Relaxed structures from a DFT study of an adlayer of CH2CHCH2 on Si-terminated NiSi2(111)

They can include metastable forms and reference structures, such as a clean host or a free molecule. Learned potentials proposed many of the starting structures, and made any amorphous part.

A slab (C27H45Ni36Si72), relaxed in rev-vdW-DF2 with the first 54 atoms held:
180
Lattice="11.5344 0 0 -5.7672 9.9891 0 0 0 30" pbc="T T F"
Si 0 2.22 6
Si 3.845 2.22 6
Si 7.69 2.22 6
Si -1.922 5.55 6
Si 1.922 5.55 6
Si 5.767 5.55 6
Si -3.845 8.879 6
Si 0 8.879 6
Si 3.845 8.879 6
Ni 1.922 1.11 6.785
Ni 5.767 1.11 6.785
Ni 9.612 1.11 6.785
Ni 0 4.44 6.785
Ni 3.845 4.44 6.785
Ni 7.69 4.44 6.785
Ni -1.922 7.769 6.785
Ni 1.922 7.769 6.785
Ni 5.767 7.769 6.785
Si 0 0 7.57
Si 3.845 0 7.57
Si 7.69 0 7.57
Si -1.922 3.33 7.57
Si 1.922 3.33 7.57
Si 5.767 3.33 7.57
Si -3.845 6.659 7.57
Si 0 6.659 7.57
Si 3.845 6.659 7.57
Si 1.922 1.11 9.139
Si 5.767 1.11 9.139
Si 9.612 1.11 9.139
Si 0 4.44 9.139
Si 3.845 4.44 9.139
Si 7.69 4.44 9.139
Si -1.922 7.769 9.139
Si 1.922 7.769 9.139
Si 5.767 7.769 9.139
Ni 0 0 9.924
Ni 3.845 0 9.924
Ni 7.69 0 9.924
Ni -1.922 3.33 9.924
Ni 1.922 3.33 9.924
Ni 5.767 3.33 9.924
Ni -3.845 6.659 9.924
Ni 0 6.659 9.924
Ni 3.845 6.659 9.924
Si 0 2.22 10.709
Si 3.845 2.22 10.709
Si 7.69 2.22 10.709
Si -1.922 5.55 10.709
Si 1.922 5.55 10.709
Si 5.767 5.55 10.709
Si -3.845 8.879 10.709
Si 0 8.879 10.709
Si 3.845 8.879 10.709
Si -1.903 3.31 12.293
Si 1.951 3.312 12.295
Si 5.789 3.311 12.297
Si -3.826 6.636 12.296
Si 0.026 6.635 12.296
Si 3.87 6.642 12.298
Si -5.736 9.973 12.293
Si -1.89 9.968 12.293
Si 1.952 9.971 12.295
Ni 0.025 2.206 13.028
Ni 3.873 2.197 13.03
Ni 7.711 2.199 13.036
Ni -1.904 5.527 13.03
Ni 1.956 5.526 13.044
Ni 5.784 5.528 13.038
Ni -3.809 8.857 13.03
Ni 0.033 8.858 13.028
Ni 3.882 8.869 13.035
Si 1.946 1.094 13.773
Si 5.795 1.089 13.81
Si 9.637 1.102 13.803
Si 0.024 4.424 13.793
Si 3.873 4.41 13.839
Si 7.711 4.417 13.8
Si -1.887 7.747 13.798
Si 5.8 7.749 13.793
Si 1.958 7.753 13.78
Si 0.024 2.204 15.501
Si 3.878 2.157 15.492
Si 7.7 2.182 15.524
Si -1.911 5.506 15.502
Si 1.959 5.503 15.514
Si 5.784 5.493 15.514
Si -3.773 8.834 15.489
Si 0.078 8.828 15.498
Si 3.921 8.858 15.501
Ni 1.934 1.076 16.006
Ni 9.641 1.101 16.046
Ni 0.02 4.428 16.031
Ni 7.697 4.398 16.04
Ni -1.843 7.727 16.042
Ni 2.007 7.738 16.015
Ni 5.843 7.728 16.037
Ni 5.794 1.053 16.059
Ni 3.877 4.363 16.101
Si 1.94 3.273 16.931
Si -3.809 6.607 16.917
Si 3.896 6.598 16.884
Si -5.736 9.942 16.912
Si -1.903 9.931 16.888
Si 1.984 9.934 16.942
Si -1.897 3.309 16.967
Si 5.775 3.26 17.01
Si 0.058 6.632 16.955
C 3.544 0.369 18.734
H 3.893 1.417 18.716
C 4.027 7.005 18.749
C -0.121 0.371 18.796
C 7.626 0.392 18.835
H 0.464 1.309 18.817
H 8.17 1.354 18.802
H 7.286 3.013 18.799
C 1.609 3.635 18.802
H -1.157 4.62 18.849
H 1.857 4.711 18.79
H -2.354 6.413 18.848
C -3.355 6.855 18.771
C 0.556 6.94 18.825
H 4.996 7.534 18.794
H -3.171 7.945 18.771
H 0.688 8.036 18.789
H 2.463 0.441 18.902
C 6.264 3.412 18.89
C -1.927 3.827 18.865
H 1.57 6.527 18.899
H 3.268 7.771 18.943
H 6.569 0.64 18.971
H 10.37 0.668 18.965
H 0.529 3.572 18.964
H 8.649 4.339 19.003
H 6.388 4.492 19.072
H 4.392 4.97 19.522
H -4.521 8.872 19.681
H -0.551 9.253 19.652
H 3.46 3.054 19.799
C 3.976 5.942 19.789
C -1.561 9.621 19.843
C 2.377 3.026 19.912
C -5.403 9.473 19.891
H 5.423 1.686 19.998
C -1.656 2.946 20.03
C 7.371 6.498 19.974
C -0.222 6.591 20.044
H 6.301 6.708 19.957
H 3.406 9.302 19.977
C 2.374 9.647 20.02
H -0.683 2.46 20.057
C 5.664 2.745 20.082
H -1.155 7.135 20.183
H 1.1 5.192 20.973
C 0.168 5.755 21.015
C 3.487 6.119 21.022
C 1.896 2.555 21.068
C 9.07 2.761 21.08
H 8.078 3.207 21.146
C 7.891 6.028 21.114
C -2.093 9.402 21.052
C 5.621 9.401 21.127
H -2.585 5.787 21.218
C 1.716 9.483 21.175
H 0.831 2.529 21.307
C 5.501 3.298 21.29
H 3.039 7.064 21.33
H -3.095 9.743 21.312
H 0.699 9.845 21.33
H 10.528 0.006 21.442
H 5.723 4.346 21.485
H 3.492 5.306 21.75
H 2.578 2.185 21.836
H -1.534 8.862 21.821
H 9.379 2.13 21.917
H -0.453 5.603 21.901
H 6.068 8.739 21.872
H 7.259 5.85 21.987
H 2.195 8.996 22.027
H 5.125 2.701 22.124

A slab (C27H45Ni36Si72), relaxed in rev-vdW-DF2 with the first 54 atoms held:
180
Lattice="11.5344 0 0 -5.7672 9.9891 0 0 0 30" pbc="T T F"
Si 0 2.22 6
Si 3.845 2.22 6
Si 7.69 2.22 6
Si -1.922 5.55 6
Si 1.922 5.55 6
Si 5.767 5.55 6
Si -3.845 8.879 6
Si 0 8.879 6
Si 3.845 8.879 6
Ni 1.922 1.11 6.785
Ni 5.767 1.11 6.785
Ni 9.612 1.11 6.785
Ni 0 4.44 6.785
Ni 3.845 4.44 6.785
Ni 7.69 4.44 6.785
Ni -1.922 7.769 6.785
Ni 1.922 7.769 6.785
Ni 5.767 7.769 6.785
Si 0 0 7.57
Si 3.845 0 7.57
Si 7.69 0 7.57
Si -1.922 3.33 7.57
Si 1.922 3.33 7.57
Si 5.767 3.33 7.57
Si -3.845 6.659 7.57
Si 0 6.659 7.57
Si 3.845 6.659 7.57
Si 1.922 1.11 9.139
Si 5.767 1.11 9.139
Si 9.612 1.11 9.139
Si 0 4.44 9.139
Si 3.845 4.44 9.139
Si 7.69 4.44 9.139
Si -1.922 7.769 9.139
Si 1.922 7.769 9.139
Si 5.767 7.769 9.139
Ni 0 0 9.924
Ni 3.845 0 9.924
Ni 7.69 0 9.924
Ni -1.922 3.33 9.924
Ni 1.922 3.33 9.924
Ni 5.767 3.33 9.924
Ni -3.845 6.659 9.924
Ni 0 6.659 9.924
Ni 3.845 6.659 9.924
Si 0 2.22 10.709
Si 3.845 2.22 10.709
Si 7.69 2.22 10.709
Si -1.922 5.55 10.709
Si 1.922 5.55 10.709
Si 5.767 5.55 10.709
Si -3.845 8.879 10.709
Si 0 8.879 10.709
Si 3.845 8.879 10.709
Si -1.896 3.311 12.293
Si 1.967 3.312 12.294
Si 5.8 3.323 12.298
Si -3.823 6.645 12.295
Si 0.03 6.627 12.293
Si 3.873 6.649 12.297
Si -5.743 9.978 12.291
Si -1.896 9.966 12.295
Si 1.941 9.972 12.293
Ni 0.038 2.213 13.025
Ni 3.895 2.196 13.039
Ni 7.717 2.201 13.036
Ni -1.899 5.526 13.027
Ni 1.961 5.523 13.043
Ni 5.791 5.548 13.042
Ni 0.021 8.843 13.023
Ni -3.829 8.862 13.038
Ni 3.871 8.875 13.028
Si 1.956 1.097 13.765
Si 5.81 1.073 13.812
Si 9.65 1.105 13.793
Si 0.026 4.428 13.806
Si 3.885 4.416 13.819
Si 7.712 4.422 13.79
Si -1.905 7.743 13.785
Si 1.958 7.748 13.777
Si 5.783 7.76 13.838
Si 0.09 2.215 15.49
Si 3.969 2.16 15.508
Si 7.749 2.181 15.518
Si -1.901 5.497 15.506
Si 2.01 5.498 15.512
Si 5.812 5.561 15.526
Si 0.029 8.781 15.474
Si -3.821 8.87 15.506
Si 3.872 8.898 15.49
Ni 2.015 1.104 15.994
Ni 9.7 1.133 16.032
Ni 7.707 4.407 16.026
Ni -1.928 7.716 16.026
Ni 1.987 7.731 16.012
Ni 5.865 0.992 16.061
Ni 0.041 4.436 16.051
Ni 3.933 4.377 16.07
Ni 5.774 7.786 16.098
Si 1.984 3.295 16.922
Si 5.842 3.254 16.936
Si 0.054 6.632 16.889
Si -1.855 9.928 16.901
Si 2.001 9.918 16.948
Si -5.698 9.987 16.935
Si -1.863 3.321 16.973
Si 3.893 6.63 16.956
Si -3.823 6.654 16.956
H 3.672 9.601 18.596
H 1.232 1.072 18.721
C -0.124 7.134 18.745
H -1.158 7.517 18.741
C 3.547 0.026 18.78
C 8.444 0.066 18.772
C 0.274 0.536 18.79
H 4.827 2.232 18.827
C 5.778 2.792 18.814
H 8.118 3.444 18.802
C 1.569 3.552 18.794
C 9.199 3.662 18.84
H 1.496 4.652 18.803
H 7.051 5.345 18.837
C 3.422 6.347 18.811
C 7.284 6.425 18.834
H 2.351 6.613 18.786
H 3.08 1.022 18.901
H 8.615 1.143 18.895
H -0.484 1.312 18.925
H 0.541 3.194 18.947
H -2.274 4.757 18.917
H 0.499 8.027 18.879
H 6.555 2.036 19.008
H 3.442 5.261 18.956
H 6.312 6.919 18.98
H -3.031 9.292 18.967
H 5.643 0.06 19.532
H 5.194 4.739 19.691
H -0.363 5.162 19.683
H 3.513 3.365 19.827
H -2.274 6.608 19.85
H 4.443 8.03 19.839
C -1.161 9.887 19.831
C 2.451 3.133 19.915
C 5.751 3.823 19.891
C 0.033 6.161 19.862
H -4.76 8.752 19.863
C -3.349 6.689 19.994
C 4.038 7.028 19.983
H 1.96 8.395 20.02
C 2.153 9.466 20.031
C -5.402 9.627 19.968
H 9.903 1.962 20.072
C 9.729 3.036 20.09
C 2.04 2.576 21.061
C 6.302 3.688 21.103
C 0.546 6.404 21.075
C -1.43 9.659 21.119
C 7.814 0.119 21.199
H 0.994 2.33 21.238
C 4.04 6.513 21.218
C -3.77 6.94 21.239
C 5.597 9.849 21.174
H 8.046 1.18 21.299
C -1.652 3.65 21.268
H 10.717 0.709 21.393
H 6.864 2.799 21.384
H -1.857 4.712 21.407
H 3.628 5.524 21.435
H 0.944 7.375 21.368
H 6.703 7.011 21.485
H -2.453 9.51 21.471
H 0.579 5.613 21.827
H 2.755 2.337 21.851
H 6.205 4.475 21.852
H -0.631 9.618 21.86
H 5.785 9.161 22.001
H -1.329 3.089 22.149
H -3.054 7.071 22.052
H 4.434 7.084 22.062
H 1.744 9.582 22.107

A slab (C30H50Ni36Si72), relaxed in rev-vdW-DF2 with the first 54 atoms held:
188
Lattice="11.5344 0 0 -5.7672 9.9891 0 0 0 30" pbc="T T F"
Si 0 2.22 6
Si 3.845 2.22 6
Si 7.69 2.22 6
Si -1.922 5.55 6
Si 1.922 5.55 6
Si 5.767 5.55 6
Si -3.845 8.879 6
Si 0 8.879 6
Si 3.845 8.879 6
Ni 1.922 1.11 6.785
Ni 5.767 1.11 6.785
Ni 9.612 1.11 6.785
Ni 0 4.44 6.785
Ni 3.845 4.44 6.785
Ni 7.69 4.44 6.785
Ni -1.922 7.769 6.785
Ni 1.922 7.769 6.785
Ni 5.767 7.769 6.785
Si 0 0 7.57
Si 3.845 0 7.57
Si 7.69 0 7.57
Si -1.922 3.33 7.57
Si 1.922 3.33 7.57
Si 5.767 3.33 7.57
Si -3.845 6.659 7.57
Si 0 6.659 7.57
Si 3.845 6.659 7.57
Si 1.922 1.11 9.139
Si 5.767 1.11 9.139
Si 9.612 1.11 9.139
Si 0 4.44 9.139
Si 3.845 4.44 9.139
Si 7.69 4.44 9.139
Si -1.922 7.769 9.139
Si 1.922 7.769 9.139
Si 5.767 7.769 9.139
Ni 0 0 9.924
Ni 3.845 0 9.924
Ni 7.69 0 9.924
Ni -1.922 3.33 9.924
Ni 1.922 3.33 9.924
Ni 5.767 3.33 9.924
Ni -3.845 6.659 9.924
Ni 0 6.659 9.924
Ni 3.845 6.659 9.924
Si 0 2.22 10.709
Si 3.845 2.22 10.709
Si 7.69 2.22 10.709
Si -1.922 5.55 10.709
Si 1.922 5.55 10.709
Si 5.767 5.55 10.709
Si -3.845 8.879 10.709
Si 0 8.879 10.709
Si 3.845 8.879 10.709
Si 1.923 3.293 12.308
Si 5.793 3.316 12.292
Si 9.619 3.31 12.296
Si -3.805 6.634 12.293
Si 0.049 6.607 12.265
Si 3.871 6.647 12.289
Si -5.747 9.984 12.307
Si -1.869 9.957 12.28
Si 1.978 9.98 12.264
Ni 3.888 2.175 13.05
Ni 7.7 2.195 13.045
Ni -1.872 5.522 13.048
Ni 1.959 5.519 13.015
Ni 5.806 5.542 13.037
Ni 0.11 8.821 12.989
Ni -3.787 8.855 13.048
Ni 3.865 8.867 13.032
Ni -0.034 2.218 13.1
Si -1.814 7.75 13.737
Si 5.82 1.02 13.795
Si 1.924 1.101 13.766
Si 3.882 4.422 13.784
Si 7.738 4.413 13.798
Si 5.786 7.762 13.8
Si 9.578 1.082 13.934
Si 0.034 4.449 13.925
Si 1.977 7.72 13.943
Si 2.011 5.501 15.418
Si 0.083 8.805 15.376
Si 3.853 8.828 15.45
Si 7.603 2.122 15.517
Si 3.716 2.234 15.473
Si 5.82 5.535 15.472
Si -1.827 5.579 15.547
Si -3.936 8.955 15.479
Si -0.171 2.259 15.592
Ni -2.027 7.848 15.913
Ni 5.572 1.087 16.008
Ni 1.762 1.193 15.996
Ni 3.912 4.423 16.034
Ni 7.757 4.394 16.021
Ni 5.757 7.766 16.051
Ni 9.462 0.995 16.234
Ni 0.104 4.534 16.226
Ni 2.063 7.638 16.288
Si 3.654 0.047 16.844
Si 7.696 6.605 16.806
Si 5.774 3.289 16.855
Si 1.973 3.324 17.01
Si 9.595 3.325 17.019
Si 5.71 9.966 16.998
Si 3.974 6.529 17.086
H -1.075 8.021 17.469
Si 0.74 6.338 17.716
Si 2.445 9.452 17.684
H 5.879 0.394 17.763
H 7.272 2.514 18.445
C -0.515 7.662 18.366
H 5.653 5.775 18.52
H 3.651 2.779 18.605
H -2.798 7.655 18.605
H -3.57 9.632 18.587
C 0.729 9.869 18.554
H 0.941 1.32 18.651
C 6.404 3.166 18.674
C -3.68 7.014 18.668
C 3.202 0.053 18.755
C 0.134 0.601 18.848
C 2.724 3.335 18.835
H 3.058 1.121 18.903
H -0.384 3.203 18.907
C -1.431 3.55 18.876
H 6.835 4.144 18.926
H 3.059 4.37 18.923
C 4.82 6.415 18.867
H 7.029 7.703 18.861
H 10.778 1.22 18.981
H -1.347 4.644 18.976
H -1.15 7.041 19.003
H 5.243 7.419 18.985
C 0.136 8.695 19.092
H 4.263 8.814 19.307
H 6.778 0.578 19.352
H 1.055 4.655 19.445
C 3.313 9.345 19.408
C 1.125 5.742 19.541
H 9.333 0.407 19.594
H 8.388 5.064 19.585
H 5.077 1.719 19.694
H 8.542 2.261 19.837
C 5.683 2.612 19.85
H 2.163 5.964 19.822
C 8.028 6.067 19.805
C 9.345 2.973 20.042
C -2.091 9.45 20.046
C 2.16 2.829 20.13
H -2.108 8.366 20.142
H -4.752 8.937 20.067
C -5.351 9.847 20.118
H 1.786 1.809 20.154
C 4.426 5.903 20.204
H 0.285 8.516 20.156
H 4.197 4.841 20.273
H -0.867 5.888 20.496
H 2.343 7.792 20.609
C 2.578 8.853 20.589
C 0.2 6.075 20.663
C 5.811 3.086 21.095
C 7.821 6.375 21.091
C 3.895 0.125 21.195
C 0.058 0.269 21.339
H 3.839 1.208 21.281
C 9.596 3.267 21.323
C 2.153 3.442 21.322
H 6.414 3.971 21.307
C 4.505 6.592 21.35
H -4.073 7.355 21.413
H 4.784 7.646 21.386
H -0.526 1.177 21.498
H 2.498 4.46 21.489
H -1.144 3.956 21.618
C 2.204 9.613 21.63
H 8.194 0.693 21.67
H 5.304 2.614 21.938
H 8.003 5.636 21.875
C 0.532 6.481 21.897
H 9.012 2.809 22.125
H -1.645 9.554 22.106
H 1.768 2.908 22.194
H 1.565 6.662 22.201
H -5.421 9.687 22.225
H 4.287 6.107 22.306
H 1.65 9.191 22.471
H -0.239 6.632 22.657

A slab (C30H50Ni36Si72), relaxed in rev-vdW-DF2 with the first 54 atoms held:
188
Lattice="11.5344 0 0 -5.7672 9.9891 0 0 0 30" pbc="T T F"
Si 0 2.22 6
Si 3.845 2.22 6
Si 7.69 2.22 6
Si -1.922 5.55 6
Si 1.922 5.55 6
Si 5.767 5.55 6
Si -3.845 8.879 6
Si 0 8.879 6
Si 3.845 8.879 6
Ni 1.922 1.11 6.785
Ni 5.767 1.11 6.785
Ni 9.612 1.11 6.785
Ni 0 4.44 6.785
Ni 3.845 4.44 6.785
Ni 7.69 4.44 6.785
Ni -1.922 7.769 6.785
Ni 1.922 7.769 6.785
Ni 5.767 7.769 6.785
Si 0 0 7.57
Si 3.845 0 7.57
Si 7.69 0 7.57
Si -1.922 3.33 7.57
Si 1.922 3.33 7.57
Si 5.767 3.33 7.57
Si -3.845 6.659 7.57
Si 0 6.659 7.57
Si 3.845 6.659 7.57
Si 1.922 1.11 9.139
Si 5.767 1.11 9.139
Si 9.612 1.11 9.139
Si 0 4.44 9.139
Si 3.845 4.44 9.139
Si 7.69 4.44 9.139
Si -1.922 7.769 9.139
Si 1.922 7.769 9.139
Si 5.767 7.769 9.139
Ni 0 0 9.924
Ni 3.845 0 9.924
Ni 7.69 0 9.924
Ni -1.922 3.33 9.924
Ni 1.922 3.33 9.924
Ni 5.767 3.33 9.924
Ni -3.845 6.659 9.924
Ni 0 6.659 9.924
Ni 3.845 6.659 9.924
Si 0 2.22 10.709
Si 3.845 2.22 10.709
Si 7.69 2.22 10.709
Si -1.922 5.55 10.709
Si 1.922 5.55 10.709
Si 5.767 5.55 10.709
Si -3.845 8.879 10.709
Si 0 8.879 10.709
Si 3.845 8.879 10.709
Si 0.02 0.005 12.286
Si 7.716 0.011 12.284
Si -1.885 3.343 12.281
Si 1.973 3.295 12.29
Si 5.803 3.309 12.288
Si -3.833 6.639 12.294
Si 0.029 6.64 12.294
Si 3.867 6.64 12.304
Si -1.895 9.959 12.294
Ni 0.033 2.233 13.04
Ni 7.736 2.24 13.011
Ni 1.934 5.497 13.045
Ni -1.902 5.56 13.015
Ni -3.838 8.867 13.035
Ni 0.038 8.877 13.043
Ni 3.866 8.891 13.043
Ni 3.911 2.164 13.05
Ni 5.795 5.511 13.058
Si 1.947 7.73 13.742
Si 1.943 1.106 13.769
Si 9.643 1.134 13.806
Si 3.871 4.396 13.783
Si 5.79 7.739 13.777
Si -1.9 7.773 13.813
Si 5.866 1.108 13.864
Si -0.01 4.428 13.896
Si 7.735 4.425 13.891
Si -1.901 5.581 15.416
Si 4.018 2.105 15.495
Si 0.037 2.22 15.517
Si 7.846 2.228 15.462
Si 1.934 5.394 15.514
Si 5.838 5.449 15.536
Si -3.844 8.85 15.485
Si 0.058 8.807 15.49
Si 3.827 8.757 15.475
Ni 9.699 0.958 16.038
Ni 2.018 1.103 15.986
Ni 3.896 4.302 16.015
Ni 1.932 7.597 15.964
Ni 5.761 7.688 16.01
Ni 5.977 1.04 16.123
Ni -1.917 7.778 16.073
Ni -0.091 4.443 16.188
Ni 7.81 4.446 16.181
Si 3.89 6.522 16.858
Si -5.695 9.905 16.861
Si -1.806 9.984 16.893
Si 1.937 3.279 16.96
Si 5.872 3.266 17.004
Si -0.003 6.637 16.965
Si -3.802 6.671 16.982
Si 2.016 9.777 16.962
H 9.869 1.702 17.728
Si -1.909 4.134 17.743
H 8.259 2.182 18.368
H 3.714 1.692 18.451
C 9.338 2.393 18.459
H 0.571 8.291 18.495
H 3.52 8.678 18.487
H 6.313 7.679 18.611
H -4.232 9.453 18.645
C 0.649 0.116 18.689
C 3.863 0.627 18.708
H 1.064 1.132 18.69
H 0.401 3.02 18.723
H 5.392 4.828 18.701
C 3.442 6.308 18.736
H 2.545 6.942 18.748
C 2.771 9.45 18.73
C 1.384 3.507 18.834
C 5.456 3.734 18.84
H 3.095 5.271 18.824
C 7.165 7.007 18.802
C -0.024 7.397 18.757
H 9.139 0.358 18.886
H 1.136 4.574 18.934
H -1.038 7.787 18.899
H 4.424 3.423 19.068
H 2.933 0.286 19.163
H 6.697 6.09 19.185
H -1.869 6.157 19.203
H 5.929 0.889 19.378
C -2.139 5.112 19.386
H 8.306 5.128 19.486
H -2.67 8.249 19.522
C 4.946 0.538 19.704
C 9.813 2.123 19.831
H 7.416 3.589 19.846
C -3.495 7.611 19.85
C 4.272 6.675 19.913
H 4.81 7.62 19.862
H -0.653 2.222 20.015
C 6.344 3.481 20.003
H 1.435 6.308 20.037
C 0.477 6.826 20.036
C 2.092 9.179 20.037
H 4.694 9.511 19.954
C 5.722 9.84 19.986
H 2.501 2.019 20.057
C 2.022 2.997 20.086
H 1.012 9.229 20.056
H -0.541 4.384 20.75
C -1.582 4.706 20.714
H 7.965 1.714 20.806
C 9.044 1.811 20.879
C 4.752 0.168 20.976
C 4.33 5.987 21.057
C 0.52 0.009 21.186
C 5.92 3.205 21.24
H 3.816 5.036 21.182
C -0.129 6.986 21.215
C -3.722 7.477 21.159
C 2.663 8.943 21.225
H 1.542 0.368 21.316
C 1.964 3.61 21.275
H -1.087 7.489 21.312
H -1.999 9.845 21.334
H 1.497 4.587 21.413
H 3.73 8.873 21.414
H 4.863 3.064 21.466
H 6.987 6.866 21.528
H 5.562 0.177 21.708
H 9.481 1.679 21.871
C -2.266 4.749 21.865
H 8.215 5.021 21.903
H 4.892 6.364 21.914
H -3.102 7.963 21.913
H 6.625 3.083 22.064
H 0.315 6.595 22.133
H 2.02 8.783 22.095
H 5.727 9.795 22.102
H 2.39 3.141 22.166
H -1.789 4.471 22.808

A slab (C30H50Ni36Si72), relaxed in rev-vdW-DF2 with the first 54 atoms held:
188
Lattice="11.5344 0 0 -5.7672 9.9891 0 0 0 30" pbc="T T F"
Si 0 2.22 6
Si 3.845 2.22 6
Si 7.69 2.22 6
Si -1.922 5.55 6
Si 1.922 5.55 6
Si 5.767 5.55 6
Si -3.845 8.879 6
Si 0 8.879 6
Si 3.845 8.879 6
Ni 1.922 1.11 6.785
Ni 5.767 1.11 6.785
Ni 9.612 1.11 6.785
Ni 0 4.44 6.785
Ni 3.845 4.44 6.785
Ni 7.69 4.44 6.785
Ni -1.922 7.769 6.785
Ni 1.922 7.769 6.785
Ni 5.767 7.769 6.785
Si 0 0 7.57
Si 3.845 0 7.57
Si 7.69 0 7.57
Si -1.922 3.33 7.57
Si 1.922 3.33 7.57
Si 5.767 3.33 7.57
Si -3.845 6.659 7.57
Si 0 6.659 7.57
Si 3.845 6.659 7.57
Si 1.922 1.11 9.139
Si 5.767 1.11 9.139
Si 9.612 1.11 9.139
Si 0 4.44 9.139
Si 3.845 4.44 9.139
Si 7.69 4.44 9.139
Si -1.922 7.769 9.139
Si 1.922 7.769 9.139
Si 5.767 7.769 9.139
Ni 0 0 9.924
Ni 3.845 0 9.924
Ni 7.69 0 9.924
Ni -1.922 3.33 9.924
Ni 1.922 3.33 9.924
Ni 5.767 3.33 9.924
Ni -3.845 6.659 9.924
Ni 0 6.659 9.924
Ni 3.845 6.659 9.924
Si 0 2.22 10.709
Si 3.845 2.22 10.709
Si 7.69 2.22 10.709
Si -1.922 5.55 10.709
Si 1.922 5.55 10.709
Si 5.767 5.55 10.709
Si -3.845 8.879 10.709
Si 0 8.879 10.709
Si 3.845 8.879 10.709
Si -1.909 3.316 12.293
Si 1.929 3.303 12.305
Si 5.798 3.323 12.289
Si -3.802 6.64 12.293
Si 0.048 6.612 12.267
Si 3.871 6.65 12.288
Si -5.741 9.987 12.307
Si -1.867 9.96 12.281
Si 1.979 9.978 12.266
Ni 3.896 2.184 13.045
Ni 7.707 2.2 13.036
Ni -1.871 5.526 13.047
Ni 1.959 5.526 13.023
Ni 5.808 5.548 13.034
Ni 0.104 8.825 12.996
Ni 3.872 8.866 13.03
Ni -0.024 2.226 13.097
Ni -3.782 8.858 13.054
Si 1.937 1.108 13.748
Si 5.827 1.029 13.789
Si 3.885 4.431 13.786
Si 7.739 4.419 13.79
Si -1.814 7.748 13.761
Si 5.792 7.764 13.813
Si 9.587 1.088 13.911
Si 0.031 4.461 13.932
Si 1.974 7.73 13.942
Si 2.01 5.521 15.429
Si 0.071 8.822 15.389
Si 3.859 8.834 15.439
Si 7.615 2.144 15.506
Si 3.738 2.255 15.468
Si 5.827 5.551 15.464
Si -3.93 8.971 15.486
Si -0.155 2.282 15.573
Si -1.839 5.592 15.556
Ni -2.041 7.848 15.946
Ni 5.595 1.118 15.998
Ni 1.786 1.213 15.971
Ni 3.923 4.45 16.034
Ni 7.76 4.409 16.008
Ni 5.77 7.786 16.073
Ni 9.474 1.011 16.202
Ni 0.099 4.552 16.234
Ni 2.056 7.667 16.287
Si 3.674 0.045 16.824
Si 11.484 0.025 16.942
Si 5.798 3.323 16.876
Si 7.654 6.62 16.862
Si 1.986 3.341 16.993
Si 9.59 3.3 17.017
Si 3.959 6.563 17.069
H -1.105 8.058 17.552
H 5.934 0.465 17.718
Si 0.723 6.371 17.72
Si 2.489 9.495 17.678
C -0.468 7.74 18.414
H 7.348 2.62 18.466
H 3.714 2.888 18.548
H 5.626 5.86 18.519
C 0.782 9.957 18.515
H 0.91 1.451 18.582
H -2.997 7.761 18.632
H 2.441 0.571 18.74
C 6.487 3.281 18.699
H -2.446 6.094 18.7
C -3.347 6.719 18.718
C 3.5 0.304 18.751
C 0.183 0.643 18.765
H 4.016 1.263 18.837
C 2.758 3.369 18.809
H -0.372 3.381 18.923
C -1.456 3.573 18.884
H 6.924 4.272 18.897
H 3.021 4.423 18.902
H -1.534 4.674 18.909
C 4.781 6.494 18.852
H 5.193 7.506 18.947
H 10.811 1.171 19.063
H -1.045 7.158 19.132
C 0.204 8.791 19.083
H 6.847 0.683 19.291
H 1.153 4.684 19.439
H 4.299 8.972 19.372
C 3.327 9.465 19.425
C 1.142 5.771 19.536
H -4.394 8.964 19.54
H 9.285 0.551 19.57
H 5.322 1.792 19.83
H 2.155 6.084 19.822
C -5.101 9.733 19.844
C 5.816 2.757 19.919
C 7.533 6.603 20.047
C -2.023 9.536 20.026
H 2.03 1.747 20.142
C 2.28 2.806 20.112
H 8.359 2.866 20.136
C 9.437 3.025 20.12
H -2.239 8.471 20.067
H 0.385 8.624 20.144
H 4.162 4.9 20.225
C 4.371 5.966 20.18
H 6.643 7.199 20.214
H -0.836 5.661 20.477
C 0.178 6.037 20.639
C 2.592 8.99 20.616
H 2.407 7.919 20.672
C 5.865 3.305 21.138
H -2.634 5.312 21.081
C 8.021 5.953 21.111
C -5.407 9.816 21.144
C 4.037 0.107 21.213
C -1.415 2.821 21.254
H -0.339 2.998 21.315
C 2.236 3.423 21.301
H 6.36 4.257 21.32
C 4.409 6.625 21.345
H 4.2 1.174 21.352
H 4.669 7.681 21.423
H 11.185 0.563 21.526
H 2.459 4.477 21.454
H 8.091 0.86 21.621
C 2.163 9.769 21.621
C 0.423 6.575 21.841
H -4.95 9.134 21.865
H 5.391 2.816 21.992
H 7.507 6.027 22.073
H 1.413 6.926 22.14
H -1.669 9.467 22.104
H 9.615 2.484 22.162
H 1.949 2.853 22.189
H 4.173 6.108 22.279
H 1.613 9.351 22.467
H -0.373 6.652 22.585
